Relaxed surfaces of Nb2TiO7 (P-1)

Miller indices refer to the conventional cell with roughly a = 10.4 Å, b = 7.6 Å, c = 12.5 Å, alpha = 72.2°, beta = 122.0°, gamma = 100.5°. A slab's termination, or an adsorbate's site, needn't be the most stable one. Unless it was free, the lattice is the bulk crystal's, which may come from another functional.

A (001) slab (24 Nb, 84 O and 12 Ti atoms), relaxed in r2SCAN:
120
Lattice="7.6131 0 0 -1.9038 10.2596 0 0 0 33.6925" pbc="T T F"
O 5.714 0.056 7.437
O 1.895 0.054 7.453
O -0.015 2.051 7.5
O 3.794 2.063 7.551
O 1.893 4.318 7.614
O 5.688 4.334 7.592
O -0.018 5.974 7.592
O 3.792 6.004 7.629
O 1.891 8.324 7.644
O 5.696 8.291 7.606
Nb 3.859 0.036 7.92
Nb -1.858 10.209 7.907
Nb -0.008 3.841 7.97
Ti 3.785 3.819 7.959
Ti 1.907 6.507 7.993
Ti 5.665 6.452 7.953
O 0.037 0.064 9.72
O 3.878 0.111 9.73
O 1.868 6.408 9.742
O 5.709 6.391 9.719
O -0.028 3.8 9.775
O 3.803 3.798 9.752
Nb 5.68 6.516 11.648
O 2.059 8.343 11.609
O 5.562 8.329 11.616
Nb 3.987 0.028 11.738
Nb 3.776 3.773 11.671
O 1.882 4.324 11.717
O 5.7 4.263 11.714
O -0.023 6.03 11.701
O 3.797 5.973 11.692
Nb 1.895 6.532 11.724
Nb -1.732 10.257 11.724
O 5.779 0.213 11.832
O 0.149 1.971 11.804
O 3.654 1.962 11.824
Nb -0.005 3.782 11.802
O 0.061 10.13 11.779
O 5.706 6.542 13.644
O -0.03 3.949 13.693
O 3.807 3.939 13.661
O 1.884 6.533 13.654
O -1.853 10.124 13.761
O 1.932 10.11 13.758
Ti 3.786 3.871 15.403
Ti 0.014 3.881 15.486
Ti 1.9 6.469 15.463
Nb 5.703 6.476 15.492
Nb 0.005 0.148 15.553
Nb 3.826 0.13 15.552
O -0.002 2.025 15.631
O 3.815 2.002 15.618
O 0 5.976 15.572
O 3.795 5.973 15.562
O 1.897 4.24 15.838
O 5.702 4.273 15.851
O 5.723 0.08 16.046
O 1.906 8.222 15.998
O 5.713 8.271 16.007
O 1.91 0.09 16.071
O -0.004 4.128 17.622
O 3.796 4.137 17.646
O 1.902 6.206 17.685
O 5.709 6.255 17.694
O 1.913 10.204 17.841
O -1.895 10.237 17.855
O 1.908 2.192 18.062
O 5.704 2.216 18.074
Nb 1.901 4.07 18.139
Nb 5.692 4.088 18.141
O 0.002 8.501 18.121
O 3.82 8.504 18.131
Ti 1.892 0.337 18.207
Nb 1.912 8.002 18.201
Ti 5.715 8.008 18.23
Ti 5.733 0.347 18.289
O 1.855 4.353 19.931
O 5.683 4.367 19.934
O 1.936 0.269 20
O 5.711 0.279 20.031
O 1.909 7.935 20.048
O 5.731 7.944 20.038
Nb 1.911 0.436 21.891
O 1.756 2.246 21.888
O 5.864 2.256 21.869
O 3.74 4.005 21.861
O -0.06 4.347 21.914
Nb 5.743 0.445 22.022
Nb 1.734 4.22 21.969
Nb 5.532 4.189 21.955
Nb 5.72 7.945 21.969
Nb 1.935 7.962 22.045
O 0.025 8.447 21.991
O 3.818 8.504 22
O -1.88 10.153 21.975
O 1.915 10.214 21.978
O 2.053 6.148 22.076
O 5.556 6.134 22.083
O 1.933 0.417 23.918
O 5.716 0.419 23.941
O 5.641 4.107 23.962
O 1.868 4.154 23.972
O 1.906 8.086 23.974
O 5.747 8.069 23.95
Nb 1.914 0.377 25.722
Ti 5.733 0.399 25.733
Ti 1.95 8.025 25.74
Ti 5.708 7.97 25.7
Nb 5.659 4.182 25.773
Nb 1.86 4.268 25.786
O 5.724 6.153 26.048
O 5.725 2.154 26.142
O 1.919 6.186 26.087
O 0.02 8.503 26.1
O 3.823 8.474 26.063
O 1.927 10.143 26.101
O 5.722 10.159 26.079
O 1.92 2.166 26.193
O 0.01 4.163 26.24
O 3.805 4.162 26.256

A (30-2) slab (36 Nb, 126 O and 18 Ti atoms), relaxed in r2SCAN with the first 64 atoms held:
180
Lattice="7.6131 0 0 -0.0078 30.8484 0 0 0 25.0183" pbc="T T F"
O 1.904 24.336 10.8
O 5.697 24.325 10.824
O 3.806 26.824 10.785
O 7.599 26.813 10.809
O 0.042 30.525 11.033
O 3.748 30.529 11.03
O 0 4.129 11.424
O 1.895 6.246 11.352
O 5.715 6.237 11.353
O 3.805 4.11 11.47
O 1.905 10.107 11.646
O 5.703 10.105 11.667
Ti 0 6.276 11.839
Nb 3.802 6.279 11.844
O 1.899 14.206 12.014
O 5.706 14.212 11.976
O 3.811 8.117 12.077
O 7.606 8.095 12.053
O 3.808 12.036 12.111
O 7.605 12.012 12.124
Nb 0.002 9.987 12.169
Nb 3.8 10.098 12.169
O -0.003 15.999 12.246
O 1.908 18.295 12.182
O 5.695 18.301 12.171
Ti 0.011 13.726 12.345
Ti 3.782 13.788 12.334
O 3.8 15.977 12.255
Nb 5.71 16.484 12.341
Nb 1.893 16.477 12.365
Nb 1.898 20.3 12.509
O 3.799 20.32 12.457
Nb 5.704 20.3 12.509
O -0.004 20.281 12.562
Nb 1.903 24.124 12.654
Nb 5.699 24.116 12.677
Ti 0.014 26.812 12.684
Ti 3.784 26.874 12.673
O 1.888 22.306 12.836
O 5.714 22.3 12.848
O -0.004 24.624 12.764
O 3.799 24.602 12.772
Nb -0.004 30.503 12.849
Nb 3.794 30.614 12.849
O 7.606 1.635 12.941
O 3.804 28.588 12.894
O 7.6 28.564 12.908
O 3.81 1.658 12.965
O 1.897 26.394 13.004
O 5.703 26.388 13.042
Nb 0.002 3.473 13.174
Ti 3.804 3.477 13.18
O 1.891 30.493 13.373
O 5.706 30.496 13.351
O -0.002 5.642 13.549
O 3.804 5.623 13.594
O 1.909 3.506 13.667
O 5.701 3.516 13.665
O 0.048 10.071 13.988
O 3.753 10.075 13.985
O 3.809 13.788 14.209
O 7.603 13.777 14.234
O 1.892 16.265 14.219
O 5.712 16.276 14.194
O 3.799 3.983 7.295
O 7.61 3.955 7.259
O 1.897 10.24 7.527
O 5.71 10.203 7.521
O 5.744 14.876 8.14
O 0.038 16.839 8.072
O 3.833 16.844 8.082
O 1.944 14.808 8.202
O 0.024 20.78 8.244
O 3.833 20.784 8.293
O 1.947 18.774 8.427
O 1.916 22.734 8.424
O 5.725 22.735 8.441
Nb 1.807 16.755 8.519
Ti 5.568 16.818 8.528
O 5.749 18.755 8.486
O -0.006 24.928 8.626
O 3.801 24.929 8.613
O 1.892 26.6 8.576
O 5.705 26.604 8.576
O 3.783 28.791 8.606
O 7.593 28.787 8.627
Nb 1.915 20.594 8.735
Nb 5.735 20.569 8.743
O 1.884 30.72 8.732
O 5.693 30.711 8.79
Nb 7.608 3.761 8.944
Nb 3.798 3.751 8.976
Ti 1.902 24.339 8.969
Ti 5.706 24.332 8.988
Nb 7.604 26.95 9.019
Nb 3.8 26.952 9.001
O 3.789 1.792 9.102
O 7.595 1.796 9.11
O 1.896 4.268 9.244
O 5.705 4.273 9.24
Nb 1.899 10.305 9.221
Nb 5.708 10.257 9.214
Nb 3.824 30.745 9.174
Nb 0.031 30.753 9.175
O 1.903 8.102 9.253
O 5.703 8.092 9.256
Ti 1.883 6.436 9.45
O 5.705 12.216 9.441
O 7.61 5.996 9.487
Ti 5.724 6.42 9.458
O 1.903 12.218 9.497
O 3.802 6.001 9.572
Nb 5.724 14.048 9.745
Ti 1.914 13.984 9.777
O 3.81 10.096 9.926
O 7.604 10.089 9.925
O 0.005 14.063 10.33
O 3.802 14.064 10.33
O 1.853 16.31 10.309
O 5.651 16.265 10.271
O 1.86 20.654 10.557
O 5.762 20.668 10.566
O 1.935 19.946 14.462
O 5.647 19.932 14.452
O 1.942 24.29 14.71
O 5.758 24.336 14.747
O -0.007 26.536 14.688
O 3.791 26.537 14.689
O 3.805 30.511 15.093
O 7.599 30.505 15.093
Ti 1.882 26.617 15.242
Nb 5.685 26.552 15.273
O 0.002 3.751 15.446
O 3.807 3.757 15.531
O 1.893 28.382 15.522
Ti 1.921 3.317 15.569
Ti 5.692 3.333 15.561
O 5.704 28.385 15.578
O 1.901 1.65 15.765
O 5.714 1.66 15.762
O 1.907 5.484 15.774
O 5.712 5.48 15.779
Nb 3.764 9.848 15.843
Nb 7.585 9.855 15.844
Nb 1.897 30.295 15.797
Nb 5.701 30.344 15.805
O 0.014 7.96 15.916
O 3.822 7.956 15.908
Nb 0.006 6.001 16.042
Nb -0.004 13.649 16.018
Nb 3.805 13.651 16
Ti 1.894 16.262 16.049
Ti 5.703 16.268 16.03
Nb 3.809 5.992 16.074
O 5.716 9.89 16.228
O 1.912 9.881 16.286
Nb 1.881 20.006 16.283
Nb 5.674 20.032 16.275
O 0.013 11.809 16.412
O 3.816 11.814 16.391
O 1.904 14.001 16.442
O 5.704 13.997 16.443
O 3.802 15.673 16.392
O 7.608 15.671 16.405
O 5.66 21.845 16.532
Nb 1.989 23.845 16.499
Ti 5.841 23.783 16.491
O 1.88 17.867 16.594
O 5.684 17.865 16.578
O 1.848 21.826 16.592
O 7.576 19.816 16.725
O 3.772 19.82 16.775
O 1.851 25.792 16.817
O 3.758 23.762 16.946
O 7.576 23.757 16.937
O 5.665 25.724 16.878
O 1.899 30.361 17.491
O 5.699 30.397 17.497
O 0.005 5.769 17.723
O 3.807 5.798 17.759
